Relaxed surfaces of YZnNi4 (P6222)

Miller indices refer to the conventional cell with roughly a = 4.9 Å, c = 11.9 Å. A slab's termination, or an adsorbate's site, needn't be the most stable one. Unless it was free, the lattice is the bulk crystal's, which may come from another functional.

A (10-10) slab (24 Ni, 6 Y and 6 Zn atoms), relaxed in RPBE with the first 18 atoms held:
36
Lattice="4.9881 0 0 0 12.1858 0 0 0 22.5564" pbc="T T F"
Ni 2.494 2.031 6.716
Ni 2.52 6.115 6.74
Ni 2.468 10.132 6.74
Zn 3.838 0 6.993
Zn 1.15 4.062 6.993
Ni 1.28 8.113 7.282
Ni 3.708 8.135 7.282
Ni 1.376 0.008 7.38
Ni 3.612 4.054 7.38
Ni 4.957 6.101 7.62
Ni 0.032 10.147 7.62
Ni 0 2.031 7.792
Y 2.494 2.031 9.337
Ni 0 4.082 9.337
Y 2.494 6.093 9.337
Zn 0 8.124 9.337
Y 2.494 10.155 9.337
Ni 0 12.165 9.337
Ni 0 2.031 10.722
Ni 0.032 6.095 10.816
Ni 4.956 10.152 10.816
Zn 1.268 0.007 11.471
Ni 3.781 0.017 11.545
Ni 1.207 4.045 11.545
Zn 3.72 4.055 11.471
Ni 1.223 8.136 11.583
Ni 3.765 8.112 11.583
Ni 2.47 6.093 12.25
Ni 2.518 10.155 12.25
Ni 2.494 2.031 12.281
Y 0 2.031 13.516
Y 0.002 6.026 13.497
Y 4.986 10.222 13.497
Ni 2.504 0.003 13.61
Ni 2.484 4.059 13.61
Zn 2.494 8.124 13.728

A (10-10) slab (24 Ni, 6 Y and 6 Zn atoms), relaxed in RPBE with the first 18 atoms held:
36
Lattice="4.9881 0 0 0 12.1858 0 0 0 22.5564" pbc="T T F"
Zn 2.494 8.124 6.372
Y 0 2.031 6.544
Ni 2.465 4.065 6.454
Ni 2.523 12.183 6.454
Y 0.01 6.041 6.581
Y 4.978 10.206 6.581
Ni 2.494 2.031 7.776
Ni 2.472 6.095 7.821
Ni 2.516 10.152 7.821
Zn 1.247 0 8.56
Ni 3.741 0.02 8.56
Ni 1.247 4.041 8.56
Zn 3.741 4.062 8.56
Ni 1.247 8.144 8.56
Ni 3.741 8.103 8.56
Ni 0 2.031 9.337
Ni 0.049 6.093 9.252
Ni 4.939 10.155 9.252
Y 2.494 2.031 10.733
Ni 0.033 4.086 10.743
Y 2.498 6.1 10.733
Zn 0 8.124 10.739
Y 2.49 10.148 10.733
Ni 4.955 12.162 10.743
Ni 0 2.031 12.276
Ni 4.959 6.101 12.453
Ni 0.029 10.146 12.453
Ni 1.372 0.008 12.684
Ni 3.616 4.054 12.684
Ni 1.281 8.113 12.79
Ni 3.707 8.135 12.79
Zn 3.835 0.001 13.081
Zn 1.153 4.061 13.081
Ni 2.523 6.114 13.33
Ni 2.465 10.133 13.33
Ni 2.494 2.031 13.355

A (10-10) slab with H added as an adsorbate (1 H, 24 Ni, 6 Y and 6 Zn atoms), relaxed in RPBE with the first 18 atoms held:
37
Lattice="4.9881 0 0 0 12.1858 0 0 0 22.5564" pbc="T T F"
Ni 2.494 2.031 6.716
Ni 2.52 6.115 6.74
Ni 2.468 10.132 6.74
Zn 3.838 0 6.993
Zn 1.15 4.062 6.993
Ni 1.28 8.113 7.282
Ni 3.708 8.135 7.282
Ni 1.376 0.008 7.38
Ni 3.612 4.054 7.38
Ni 4.957 6.101 7.62
Ni 0.032 10.147 7.62
Ni 0 2.031 7.792
Y 2.494 2.031 9.337
Ni 0 4.082 9.337
Y 2.494 6.093 9.337
Zn 0 8.124 9.337
Y 2.494 10.155 9.337
Ni 0 12.165 9.337
Ni 0.002 2.028 10.725
Ni 0.035 6.095 10.816
Ni 4.959 10.153 10.831
Zn 1.29 0.007 11.417
Ni 1.22 4.044 11.541
Zn 3.74 4.055 11.483
Ni 3.792 0.017 11.63
Ni 1.23 8.137 11.586
Ni 3.773 8.113 11.576
Ni 2.48 6.096 12.249
Ni 2.545 10.147 12.219
Ni 2.529 2.041 12.252
Y 0.063 1.958 13.537
Y 0.016 6.032 13.493
Y 0.044 10.297 13.535
Ni 2.291 0.009 13.631
Ni 2.476 4.058 13.604
Zn 2.518 8.139 13.724
H 1.033 0.015 14.66

A (10-10) slab with H added as an adsorbate (1 H, 24 Ni, 6 Y and 6 Zn atoms), relaxed in RPBE with the first 18 atoms held:
37
Lattice="4.9881 0 0 0 12.1858 0 0 0 22.5564" pbc="T T F"
Ni 2.494 2.031 6.716
Ni 2.52 6.115 6.74
Ni 2.468 10.132 6.74
Zn 3.838 0 6.993
Zn 1.15 4.062 6.993
Ni 1.28 8.113 7.282
Ni 3.708 8.135 7.282
Ni 1.376 0.008 7.38
Ni 3.612 4.054 7.38
Ni 4.957 6.101 7.62
Ni 0.032 10.147 7.62
Ni 0 2.031 7.792
Y 2.494 2.031 9.337
Ni 0 4.082 9.337
Y 2.494 6.093 9.337
Zn 0 8.124 9.337
Y 2.494 10.155 9.337
Ni 0 12.165 9.337
Ni 4.987 2.032 10.722
Ni 0.024 6.097 10.817
Ni 4.949 10.152 10.829
Ni 3.739 0.019 11.447
Zn 1.249 0.006 11.55
Ni 1.198 4.049 11.539
Zn 3.713 4.055 11.476
Ni 1.211 8.135 11.58
Ni 3.751 8.111 11.582
Ni 2.493 10.149 12.215
Ni 2.45 2.041 12.252
Ni 2.458 6.094 12.255
Y 4.904 1.99 13.539
Y 4.972 6.038 13.497
Y 4.926 10.26 13.532
Ni 2.453 4.055 13.603
Ni 2.761 0.007 13.661
Zn 2.472 8.138 13.728
H 4.051 0.028 14.666

A (10-10) slab with N added as an adsorbate (1 N, 24 Ni, 6 Y and 6 Zn atoms), relaxed in RPBE with the first 18 atoms held:
37
Lattice="4.9881 0 0 0 12.1858 0 0 0 22.5564" pbc="T T F"
Ni 2.494 2.031 6.716
Ni 2.52 6.115 6.74
Ni 2.468 10.132 6.74
Zn 3.838 0 6.993
Zn 1.15 4.062 6.993
Ni 1.28 8.113 7.282
Ni 3.708 8.135 7.282
Ni 1.376 0.008 7.38
Ni 3.612 4.054 7.38
Ni 4.957 6.101 7.62
Ni 0.032 10.147 7.62
Ni 0 2.031 7.792
Y 2.494 2.031 9.337
Ni 0 4.082 9.337
Y 2.494 6.093 9.337
Zn 0 8.124 9.337
Y 2.494 10.155 9.337
Ni 0 12.165 9.337
Ni 0 2.031 10.753
Ni 0.028 6.112 10.828
Ni 4.96 10.136 10.828
Ni 1.217 4.087 11.511
Zn 3.724 4.081 11.485
Zn 1.264 12.166 11.485
Ni 3.771 12.161 11.51
Ni 1.233 8.133 11.597
Ni 3.755 8.115 11.597
Ni 2.493 2.031 12.088
Ni 2.48 6.074 12.327
Ni 2.508 10.174 12.327
Y 0.014 6.022 13.516
Y 4.975 10.225 13.516
Y 0 2.031 13.616
Ni 2.541 0.2 13.662
Ni 2.445 3.862 13.662
Zn 2.494 8.124 13.752
N 2.497 2.031 14.071

A (10-10) slab with N added as an adsorbate (1 N, 24 Ni, 6 Y and 6 Zn atoms), relaxed in RPBE with the first 18 atoms held:
37
Lattice="4.9881 0 0 0 12.1858 0 0 0 22.5564" pbc="T T F"
Ni 2.494 2.031 6.716
Ni 2.52 6.115 6.74
Ni 2.468 10.132 6.74
Zn 3.838 0 6.993
Zn 1.15 4.062 6.993
Ni 1.28 8.113 7.282
Ni 3.708 8.135 7.282
Ni 1.376 0.008 7.38
Ni 3.612 4.054 7.38
Ni 4.957 6.101 7.62
Ni 0.032 10.147 7.62
Ni 0 2.031 7.792
Y 2.494 2.031 9.337
Ni 0 4.082 9.337
Y 2.494 6.093 9.337
Zn 0 8.124 9.337
Y 2.494 10.155 9.337
Ni 0 12.165 9.337
Ni 0.008 2.034 10.735
Ni 4.961 10.152 10.821
Ni 0.046 6.099 10.891
Zn 3.721 4.057 11.434
Zn 1.252 0.015 11.5
Ni 3.766 0.025 11.511
Ni 1.225 4.036 11.519
Ni 1.245 8.141 11.555
Ni 3.772 8.101 11.583
Ni 2.488 2.017 12.233
Ni 2.444 6.094 12.195
Ni 2.522 10.154 12.246
Y 0.001 10.202 13.486
Ni 2.593 4.048 13.596
Ni 2.596 12.175 13.596
Y 0.012 2.189 13.712
Y 0.029 5.834 13.729
Zn 2.493 8.106 13.711
N 4.124 4.01 14.523

A (10-10) slab with N added as an adsorbate (1 N, 24 Ni, 6 Y and 6 Zn atoms), relaxed in RPBE with the first 18 atoms held:
37
Lattice="4.9881 0 0 0 12.1858 0 0 0 22.5564" pbc="T T F"
Ni 2.494 2.031 6.716
Ni 2.52 6.115 6.74
Ni 2.468 10.132 6.74
Zn 3.838 0 6.993
Zn 1.15 4.062 6.993
Ni 1.28 8.113 7.282
Ni 3.708 8.135 7.282
Ni 1.376 0.008 7.38
Ni 3.612 4.054 7.38
Ni 4.957 6.101 7.62
Ni 0.032 10.147 7.62
Ni 0 2.031 7.792
Y 2.494 2.031 9.337
Ni 0 4.082 9.337
Y 2.494 6.093 9.337
Zn 0 8.124 9.337
Y 2.494 10.155 9.337
Ni 0 12.165 9.337
Ni 0.017 2.036 10.725
Ni 0.022 6.096 10.822
Ni 4.952 10.141 10.875
Ni 3.708 0.026 11.402
Zn 1.214 0.002 11.509
Zn 3.747 4.029 11.496
Ni 1.233 4.057 11.518
Ni 1.245 8.126 11.564
Ni 3.773 8.117 11.58
Ni 2.438 2.037 12.239
Ni 2.496 6.092 12.246
Ni 2.511 10.151 12.187
Y 0.021 6.037 13.488
Ni 2.675 0.001 13.587
Ni 2.461 4.066 13.595
Y 4.97 1.914 13.696
Zn 2.518 8.133 13.712
Y 0.025 10.348 13.717
N 4.196 0.029 14.51
